Relaxed structures from a DFT study of C on Si's site at the 90° Shockley partial in Si (Fd-3m)

They can include metastable forms and reference structures, such as a clean host or a free molecule. Learned potentials proposed many of the starting structures, and made any amorphous part.

The defect in the dipole's cell (CSi575), relaxed in r2SCAN:
576
Lattice="18.8602 -18.9094 0.0129 21.0645 18.9094 -0.0214 0 0 15.3992" pbc="T T T"
Si 19.631 -16.151 0.018
Si 21.822 -15.349 0.02
Si 15.058 -13.007 0.014
Si 21.736 -12.991 0.014
Si 17.282 -12.209 0.015
Si 23.922 -12.16 0.012
Si 10.55 -9.866 0.018
Si 17.255 -9.844 0.012
Si 23.9 -9.818 0.008
Si 19.482 -9.056 0.01
Si 19.517 -6.695 0.011
Si 26.131 -6.691 0
Si 8.259 -5.887 0.011
Si 15.069 -5.9 0.005
Si 21.745 -5.904 0.007
Si 28.345 -5.919 0.023
Si 28.392 -3.57 0.027
Si 15.169 -3.532 0.004
Si 21.853 -3.544 0.008
Si 3.678 -2.761 0.02
Si 17.442 -2.757 0.004
Si 24.089 -2.755 -0.001
Si 17.741 -0.406 0.013
Si 1.077 0.396 0.028
Si 19.98 0.398 -0.005
Si 20.271 2.748 0.006
Si 7.339 2.791 0.002
Si 13.748 2.896 0.017
Si 22.527 3.54 0.004
Si 15.958 3.609 0.008
Si 16.017 5.945 0.01
Si 22.626 5.899 0.003
Si 31.61 6.644 0
Si 18.229 6.714 0.003
Si 24.874 6.668 0.005
Si 24.897 9.036 0.003
Si 11.644 9.069 -0.01
Si 18.247 9.062 0.004
Si 13.848 9.838 0.025
Si 20.457 9.849 -0.001
Si 27.133 9.816 0.015
Si 20.42 12.206 -0.005
Si 27.105 12.194 0.003
Si 22.63 12.992 -0.005
Si 22.533 15.352 -0.008
Si 18.094 16.141 -0.015
Si 30.591 -2.77 0.12
Si 3.345 -0.401 0.081
Si 7.629 0.427 0.072
Si 13.823 12.173 0.056
Si 13.351 0.614 0.263
Si 31.119 -0.49 0.593
Si 11.136 0.617 1.255
Si 33.316 -0.565 1.642
Si 11.719 -3.428 1.806
Si 10.58 2.869 1.761
Si 16.286 -16.148 1.926
Si 18.497 -15.349 1.935
Si 18.415 -12.992 1.937
Si 25.024 -12.959 1.923
Si 13.893 -12.259 1.94
Si 20.624 -12.201 1.936
Si 13.891 -9.866 1.931
Si 20.594 -9.844 1.932
Si 27.188 -9.816 1.907
Si 16.131 -9.065 1.94
Si 29.406 -9.088 1.926
Si 9.432 -9.05 1.943
Si 22.803 -9.043 1.934
Si 29.401 -6.767 1.931
Si 16.166 -6.688 1.941
Si 22.834 -6.693 1.932
Si 9.434 -6.644 1.931
Si 18.413 -5.908 1.937
Si 25.049 -5.909 1.925
Si 11.686 -5.829 1.869
Si 25.141 -3.557 1.927
Si 4.833 -3.541 1.949
Si 18.52 -3.543 1.94
Si 33.732 -2.857 1.918
Si 20.772 -2.751 1.929
Si 14.057 -2.702 1.908
Si 21.053 -0.398 1.912
Si 27.614 -0.426 1.882
Si 23.327 0.389 1.86
Si 37.695 0.405 1.908
Si 23.67 2.734 1.898
Si 4.071 2.759 1.934
Si 16.973 2.758 1.937
Si 32.737 3.381 1.947
Si 19.203 3.547 1.933
Si 25.992 3.473 1.877
Si 6.224 3.607 1.905
Si 12.715 3.732 1.923
Si 26.008 5.848 1.912
Si 32.718 5.797 1.923
Si 19.302 5.903 1.928
Si 12.737 6.041 1.931
Si 28.278 6.569 1.93
Si 14.951 6.746 1.935
Si 21.529 6.695 1.927
Si 8.342 6.77 1.862
Si 28.281 8.987 1.921
Si 14.953 9.075 1.945
Si 21.557 9.055 1.926
Si 23.784 9.839 1.926
Si 17.151 9.859 1.927
Si 17.11 12.205 1.921
Si 23.756 12.205 1.923
Si 19.307 12.992 1.921
Si 25.98 13 1.927
Si 19.204 15.343 1.91
Si 21.391 16.143 1.914
Si 21.071 18.502 1.923
Si 31.583 -5.968 2.005
Si 27.357 -2.782 1.955
Si 7.056 -2.709 1.957
Si 14.531 -0.373 2.009
Si 4.476 0.412 2.001
Si 16.749 0.403 1.961
Si 30.405 2.638 1.962
Si 31.554 -3.632 2.063
Si 6.79 -0.341 2.107
Si 29.809 0.346 2.325
Si 11.235 -0.342 3.463
Si 34.243 0.345 3.671
Si 9.466 3.684 3.696
Si 26.088 -9.069 3.839
Si 12.776 -9.033 3.848
Si 26.093 -6.741 3.85
Si 12.792 -6.634 3.825
Si 24.077 -2.758 3.847
Si 10.659 -2.651 3.754
Si 24.298 -0.404 3.823
Si 36.556 -0.414 3.78
Si 1.096 0.403 3.844
Si 26.516 0.371 3.774
Si 20.295 2.749 3.848
Si 33.988 2.708 3.842
Si 13.691 2.785 3.829
Si 22.558 3.534 3.831
Si 36.208 3.533 3.84
Si 22.641 5.898 3.843
Si 9.45 6.01 3.765
Si 24.89 6.669 3.838
Si 18.237 9.045 3.848
Si 24.916 9.046 3.842
Si 27.161 9.829 3.845
Si 20.412 12.194 3.847
Si 27.151 12.23 3.842
Si 22.621 12.98 3.846
Si 22.516 15.338 3.839
Si 18.101 16.149 3.834
Si 19.631 -16.148 3.863
Si 21.82 -15.344 3.867
Si 15.063 -13.011 3.861
Si 21.73 -12.993 3.862
Si 17.286 -12.214 3.862
Si 23.923 -12.195 3.857
Si 10.548 -9.874 3.865
Si 23.889 -9.852 3.855
Si 17.262 -9.849 3.859
Si 19.487 -9.061 3.858
Si 19.521 -6.701 3.857
Si 28.307 -6.036 3.853
Si 15.054 -5.871 3.864
Si 21.746 -5.905 3.855
Si 8.322 -5.811 3.864
Si 28.329 -3.729 3.862
Si 34.804 -3.594 3.867
Si 15.129 -3.493 3.87
Si 21.85 -3.549 3.851
Si 8.309 -3.393 3.855
Si 3.653 -2.773 3.865
Si 17.424 -2.741 3.866
Si 3.33 -0.41 3.87
Si 17.728 -0.391 3.92
Si 13.432 0.427 3.901
Si 20.002 0.398 3.87
Si 27.004 2.696 3.872
Si 7.291 2.892 3.858
Si 29.335 3.419 3.941
Si 15.909 3.558 3.859
Si 29.362 5.811 3.914
Si 15.996 5.912 3.86
Si 31.61 6.631 3.857
Si 18.213 6.692 3.852
Si 11.643 6.777 3.852
Si 11.638 9.098 3.858
Si 13.852 9.837 3.871
Si 20.448 9.837 3.852
Si 13.831 12.165 3.897
Si 16.013 12.971 3.856
Si 30.46 -2.858 4.022
Si 7.701 0.601 4.124
Si 29.906 -0.611 4.532
Si 9.906 0.607 5.124
Si 27.694 -0.613 5.523
Si 10.446 2.852 5.628
Si 11.71 -3.436 5.739
Si 33.411 -0.427 5.707
Si 37.691 0.395 5.701
Si 8.355 6.748 5.715
Si 21.097 18.508 5.741
Si 16.299 -16.155 5.789
Si 18.504 -15.358 5.794
Si 18.41 -12.999 5.791
Si 25.02 -12.945 5.796
Si 13.94 -12.207 5.786
Si 20.619 -12.209 5.789
Si 20.586 -9.853 5.787
Si 13.915 -9.831 5.772
Si 27.193 -9.828 5.76
Si 9.43 -9.053 5.792
Si 22.794 -9.06 5.78
Si 29.399 -9.062 5.794
Si 16.15 -9.049 5.782
Si 9.434 -6.651 5.787
Si 16.181 -6.681 5.778
Si 22.816 -6.714 5.782
Si 29.396 -6.739 5.801
Si 31.599 -5.992 5.841
Si 18.426 -5.905 5.781
Si 25.027 -5.943 5.775
Si 11.68 -5.834 5.764
Si 4.818 -3.566 5.78
Si 25.089 -3.608 5.777
Si 18.534 -3.546 5.779
Si 27.298 -2.895 5.768
Si 33.701 -2.788 5.78
Si 7.024 -2.713 5.771
Si 14.019 -2.695 5.818
Si 20.785 -2.75 5.779
Si 21.068 -0.4 5.79
Si 4.313 0.405 5.822
Si 16.595 0.41 5.845
Si 23.308 0.404 5.771
Si 4.065 2.771 5.784
Si 16.97 2.752 5.784
Si 23.618 2.752 5.781
Si 19.212 3.54 5.776
Si 25.894 3.523 5.784
Si 32.859 3.509 5.795
Si 6.226 3.628 5.801
Si 12.661 3.586 5.754
Si 12.705 5.933 5.762
Si 19.303 5.901 5.776
Si 25.98 5.886 5.781
Si 32.785 5.881 5.78
Si 14.915 6.707 5.783
Si 21.536 6.682 5.773
Si 28.235 6.65 5.814
Si 21.56 9.044 5.773
Si 28.262 9.035 5.79
Si 14.933 9.051 5.795
Si 17.143 9.824 5.774
Si 23.789 9.821 5.774
Si 17.116 12.167 5.768
Si 23.752 12.189 5.769
Si 19.303 12.989 5.769
Si 25.977 12.973 5.77
Si 19.211 15.346 5.762
Si 21.4 16.144 5.765
Si 31.576 -3.67 5.894
Si 6.523 -0.377 5.883
Si 14.27 -0.332 5.946
Si 30.639 2.68 5.895
Si 31.23 0.375 6.176
Si 9.813 -0.375 7.31
Si 26.778 0.334 7.538
Si 10.406 -2.684 7.597
Si 24.456 -0.409 7.64
Si 34.515 0.372 7.596
Si 9.462 3.676 7.587
Si 9.442 5.999 7.641
Si 19.624 -16.152 7.728
Si 21.816 -15.35 7.725
Si 15.069 -12.997 7.717
Si 21.733 -12.993 7.715
Si 17.29 -12.203 7.718
Si 23.92 -12.163 7.713
Si 10.55 -9.869 7.719
Si 17.261 -9.838 7.713
Si 23.897 -9.821 7.709
Si 12.785 -9.055 7.699
Si 19.487 -9.053 7.712
Si 26.105 -9.038 7.686
Si 12.814 -6.669 7.676
Si 19.519 -6.692 7.712
Si 26.127 -6.698 7.7
Si 8.259 -5.89 7.711
Si 15.07 -5.897 7.706
Si 21.748 -5.901 7.708
Si 28.338 -5.929 7.722
Si 28.383 -3.584 7.729
Si 34.805 -3.628 7.681
Si 8.183 -3.515 7.699
Si 15.169 -3.53 7.704
Si 21.854 -3.542 7.708
Si 3.678 -2.764 7.718
Si 17.444 -2.755 7.704
Si 24.09 -2.752 7.7
Si 17.743 -0.404 7.713
Si 36.722 -0.411 7.661
Si 1.074 0.395 7.73
Si 19.984 0.4 7.696
Si 20.281 2.749 7.712
Si 27.044 2.691 7.678
Si 34.019 2.705 7.716
Si 7.336 2.79 7.7
Si 13.75 2.897 7.715
Si 22.542 3.539 7.718
Si 36.222 3.549 7.707
Si 15.961 3.61 7.704
Si 29.369 5.82 7.732
Si 16.018 5.947 7.707
Si 22.629 5.897 7.708
Si 31.612 6.641 7.705
Si 11.646 6.744 7.683
Si 18.23 6.715 7.702
Si 24.878 6.662 7.717
Si 24.899 9.03 7.709
Si 11.643 9.067 7.69
Si 18.247 9.064 7.704
Si 13.847 9.837 7.726
Si 20.458 9.848 7.698
Si 27.138 9.8 7.728
Si 20.42 12.204 7.695
Si 27.107 12.184 7.707
Si 16.019 12.947 7.688
Si 22.631 12.99 7.694
Si 22.532 15.35 7.692
Si 18.103 16.135 7.687
Si 3.343 -0.403 7.78
Si 7.627 0.426 7.77
Si 29.347 3.43 7.794
Si 13.822 12.172 7.759
Si 30.594 -2.848 7.855
Si 13.351 0.614 7.962
Si 31.13 -0.605 8.358
Si 11.136 0.617 8.953
Si 33.333 -0.599 9.354
Si 11.719 -3.428 9.506
Si 10.58 2.869 9.459
Si 18.414 -12.993 9.642
Si 25.024 -12.959 9.623
Si 13.891 -12.261 9.641
Si 20.623 -12.201 9.639
Si 13.89 -9.868 9.632
Si 20.594 -9.844 9.634
Si 27.188 -9.817 9.607
Si 9.431 -9.051 9.647
Si 16.13 -9.066 9.64
Si 29.406 -9.091 9.626
Si 22.804 -9.043 9.635
Si 29.402 -6.77 9.632
Si 16.165 -6.689 9.642
Si 22.834 -6.693 9.633
Si 9.434 -6.645 9.632
Si 18.413 -5.909 9.637
Si 25.05 -5.908 9.626
Si 11.686 -5.83 9.571
Si 25.141 -3.557 9.628
Si 4.832 -3.541 9.648
Si 18.519 -3.544 9.64
Si 33.747 -2.886 9.622
Si 20.771 -2.751 9.63
Si 14.057 -2.702 9.608
Si 21.052 -0.398 9.614
Si 27.603 -0.424 9.585
Si 23.326 0.39 9.567
Si 37.697 0.403 9.616
Si 23.666 2.734 9.638
Si 4.071 2.759 9.635
Si 16.973 2.759 9.636
Si 32.737 3.377 9.633
Si 19.202 3.548 9.633
Si 6.223 3.607 9.605
Si 12.715 3.732 9.62
Si 26.008 5.845 9.636
Si 32.717 5.793 9.627
Si 19.301 5.904 9.629
Si 12.737 6.04 9.63
Si 14.952 6.745 9.634
Si 21.528 6.695 9.629
Si 8.342 6.769 9.562
Si 14.953 9.073 9.645
Si 21.557 9.055 9.627
Si 23.784 9.838 9.628
Si 17.151 9.857 9.631
Si 17.111 12.203 9.632
Si 23.755 12.205 9.624
Si 19.307 12.99 9.622
Si 25.98 13.001 9.627
Si 19.205 15.341 9.616
Si 21.392 16.142 9.616
Si 21.073 18.502 9.628
Si 16.284 -16.15 9.663
Si 18.496 -15.35 9.657
Si 31.589 -5.991 9.724
Si 27.357 -2.78 9.656
Si 7.055 -2.709 9.656
Si 14.531 -0.373 9.709
Si 4.475 0.411 9.7
Si 16.749 0.403 9.66
Si 25.987 3.468 9.662
Si 28.277 6.569 9.699
Si 28.28 8.988 9.659
Si 31.57 -3.661 9.798
Si 6.79 -0.341 9.806
Si 30.409 2.639 9.818
Si 29.799 0.34 10.019
Si 11.235 -0.342 11.162
Si 34.232 0.347 11.372
Si 9.469 3.684 11.395
Si 26.094 -9.061 11.539
Si 12.773 -9.04 11.549
Si 26.102 -6.73 11.549
Si 12.792 -6.638 11.527
Si 24.074 -2.76 11.548
Si 10.659 -2.65 11.454
Si 24.297 -0.405 11.527
Si 36.55 -0.413 11.486
Si 1.099 0.404 11.546
Si 26.517 0.368 11.487
Si 13.689 2.785 11.527
Si 22.539 3.536 11.546
Si 22.637 5.901 11.549
Si 9.451 6.01 11.464
Si 24.887 6.672 11.549
Si 24.914 9.05 11.548
Si 20.411 12.195 11.548
Si 27.148 12.242 11.546
Si 22.62 12.982 11.546
Si 22.516 15.339 11.54
Si 18.098 16.151 11.539
Si 19.638 -16.147 11.572
Si 21.826 -15.343 11.571
Si 15.048 -13.026 11.564
Si 21.733 -12.991 11.563
Si 17.275 -12.223 11.565
Si 23.926 -12.192 11.557
Si 10.547 -9.876 11.567
Si 17.255 -9.858 11.56
Si 23.893 -9.847 11.555
Si 19.481 -9.066 11.559
Si 19.518 -6.705 11.557
Si 28.319 -6.019 11.552
Si 15.052 -5.874 11.565
Si 21.743 -5.907 11.556
Si 8.322 -5.808 11.564
Si 28.349 -3.705 11.562
Si 21.848 -3.551 11.551
Si 34.798 -3.581 11.59
Si 15.128 -3.495 11.57
Si 8.309 -3.391 11.554
Si 3.653 -2.771 11.564
Si 17.421 -2.743 11.566
Si 3.332 -0.409 11.57
Si 17.725 -0.393 11.621
Si 13.432 0.427 11.601
Si 19.998 0.397 11.572
Si 20.283 2.749 11.555
Si 27.099 2.671 11.644
Si 33.89 2.695 11.58
Si 7.294 2.893 11.556
Si 36.144 3.52 11.567
Si 15.906 3.557 11.557
Si 15.994 5.911 11.559
Si 31.609 6.629 11.565
Si 18.21 6.692 11.553
Si 11.644 6.777 11.552
Si 18.236 9.044 11.551
Si 11.639 9.097 11.559
Si 13.856 9.826 11.577
Si 20.446 9.838 11.552
Si 27.154 9.847 11.557
Si 13.838 12.15 11.609
Si 16.011 12.979 11.567
Si 30.478 -2.81 11.744
Si 29.4 5.741 11.675
Si 7.702 0.602 11.823
Si 29.54 3.309 11.949
Si 29.898 -0.541 12.254
Si 9.907 0.607 12.824
Si 27.684 -0.632 13.226
Si 10.447 2.852 13.328
Si 11.71 -3.436 13.439
Si 33.327 -0.334 13.407
Si 37.69 0.397 13.4
Si 8.357 6.751 13.414
Si 21.097 18.509 13.441
Si 16.28 -16.156 13.488
Si 18.493 -15.359 13.493
Si 18.407 -13.001 13.49
Si 25.023 -12.944 13.496
Si 13.895 -12.269 13.487
Si 20.617 -12.21 13.489
Si 13.887 -9.875 13.472
Si 20.585 -9.855 13.486
Si 27.195 -9.825 13.46
Si 16.129 -9.076 13.482
Si 22.793 -9.062 13.479
Si 29.4 -9.058 13.493
Si 9.43 -9.05 13.491
Si 16.17 -6.7 13.478
Si 22.815 -6.716 13.481
Si 29.397 -6.735 13.501
Si 9.434 -6.649 13.486
Si 31.599 -5.989 13.541
Si 18.416 -5.916 13.48
Si 25.026 -5.946 13.474
Si 11.681 -5.834 13.464
Si 4.817 -3.558 13.48
Si 18.528 -3.554 13.479
Si 25.084 -3.613 13.475
Si 27.294 -2.909 13.467
Si 20.78 -2.755 13.478
Si 7.026 -2.711 13.471
Si 14.018 -2.696 13.518
Si 33.668 -2.725 13.481
Si 21.064 -0.404 13.49
Si 4.316 0.406 13.522
Si 16.592 0.409 13.545
Si 23.304 0.401 13.473
Si 23.618 2.749 13.48
Si 4.075 2.771 13.483
Si 16.96 2.752 13.484
Si 32.549 3.388 13.515
Si 19.198 3.54 13.476
Si 25.902 3.51 13.485
Si 6.233 3.63 13.5
Si 12.661 3.586 13.454
Si 32.719 5.799 13.483
Si 12.704 5.932 13.462
Si 19.299 5.9 13.476
Si 25.99 5.878 13.482
Si 14.916 6.702 13.485
Si 21.529 6.686 13.473
Si 28.246 6.652 13.514
Si 14.936 9.044 13.499
Si 21.556 9.047 13.473
Si 28.263 9.039 13.488
Si 17.142 9.827 13.476
Si 23.783 9.828 13.473
Si 17.114 12.171 13.473
Si 23.751 12.194 13.468
Si 19.302 12.991 13.47
Si 25.973 12.985 13.47
Si 19.209 15.349 13.464
Si 21.399 16.146 13.466
Si 31.573 -3.664 13.598
Si 6.525 -0.376 13.583
Si 14.268 -0.333 13.646
C 30.664 2.679 13.613
Si 31.128 0.69 13.833
Si 9.814 -0.374 15.009
Si 26.784 0.325 15.23
Si 29.548 3.323 15.193
Si 10.407 -2.683 15.296
Si 24.458 -0.413 15.337
Si 34.501 0.391 15.285
Si 27.141 2.672 15.308
Si 9.465 3.677 15.288
Si 9.443 6.001 15.341
Si 12.783 -9.059 15.398
Si 26.109 -9.033 15.385
Si 12.814 -6.672 15.374
Si 34.786 -3.598 15.371
Si 8.184 -3.513 15.398
Si 36.71 -0.405 15.352
Si 33.931 2.704 15.388
Si 36.166 3.541 15.381
Si 29.406 5.753 15.374
Si 11.647 6.745 15.382
Si 16.011 12.969 15.382
